Relaxed structures: Mg6ZrO8

In Mg6ZrO8, every Mg atom was replaced by Zn or Cd. Each began in the structure of Mg6ZrO8, and the atoms and the lattice relaxed within its symmetry.

Mg6ZrO8 (Fm-3m), relaxed in PBEsol+U+D3(BJ)-ATM (our DFT code):
{"group": "Fm-3m", "cell": {"a": 8.519}, "sites": [["Mg", "24d", 0, 0.25, 0.25], ["O", "8c", 0.25, 0.25, 0.25], ["O", "24e", 0, 0, 0.2414], ["Zr", "4a", 0, 0, 0]]}

Mg6ZrO8 (Fm-3m), relaxed in vdW-DF2 (VASP):
{"group": "Fm-3m", "cell": {"a": 8.732}, "sites": [["Mg", "24d", 0, 0.25, 0.25], ["O", "8c", 0.25, 0.25, 0.25], ["O", "24e", 0, 0, 0.24], ["Zr", "4a", 0, 0, 0]]}

Zn6ZrO8 (Fm-3m), relaxed in PBEsol+U+D3(BJ)-ATM (our DFT code):
{"group": "Fm-3m", "cell": {"a": 8.579}, "sites": [["O", "8c", 0.25, 0.25, 0.25], ["O", "24e", 0, 0, 0.2418], ["Zn", "24d", 0, 0.25, 0.25], ["Zr", "4a", 0, 0, 0]]}

Zn6ZrO8 (Fm-3m), relaxed in vdW-DF2 (VASP):
{"group": "Fm-3m", "cell": {"a": 8.948}, "sites": [["O", "8c", 0.25, 0.25, 0.25], ["O", "24e", 0, 0, 0.2372], ["Zn", "24d", 0, 0.25, 0.25], ["Zr", "4a", 0, 0, 0]]}

Cd6ZrO8 (Fm-3m), relaxed in PBEsol (VASP):
{"group": "Fm-3m", "cell": {"a": 9.389}, "sites": [["Cd", "24d", 0, 0.25, 0.25], ["O", "8c", 0.25, 0.25, 0.25], ["O", "24e", 0, 0, 0.225], ["Zr", "4a", 0, 0, 0]]}

Cd6ZrO8 (Fm-3m), relaxed in PBEsol+U+D3(BJ)-ATM (our DFT code):
{"group": "Fm-3m", "cell": {"a": 9.301}, "sites": [["Cd", "24d", 0, 0.25, 0.25], ["O", "8c", 0.25, 0.25, 0.25], ["O", "24e", 0, 0, 0.2264], ["Zr", "4a", 0, 0, 0]]}

Cd6ZrO8 (Fm-3m), relaxed in vdW-DF2 (VASP):
{"group": "Fm-3m", "cell": {"a": 9.726}, "sites": [["Cd", "24d", 0, 0.25, 0.25], ["O", "8c", 0.25, 0.25, 0.25], ["O", "24e", 0, 0, 0.2217], ["Zr", "4a", 0, 0, 0]]}

Cd6ZrO8 (Fm-3m), relaxed in r2SCAN+D3(BJ) (our DFT code):
{"group": "Fm-3m", "cell": {"a": 9.359}, "sites": [["Cd", "24d", 0, 0.25, 0.25], ["O", "8c", 0.25, 0.25, 0.25], ["O", "24e", 0, 0, 0.2256], ["Zr", "4a", 0, 0, 0]]}
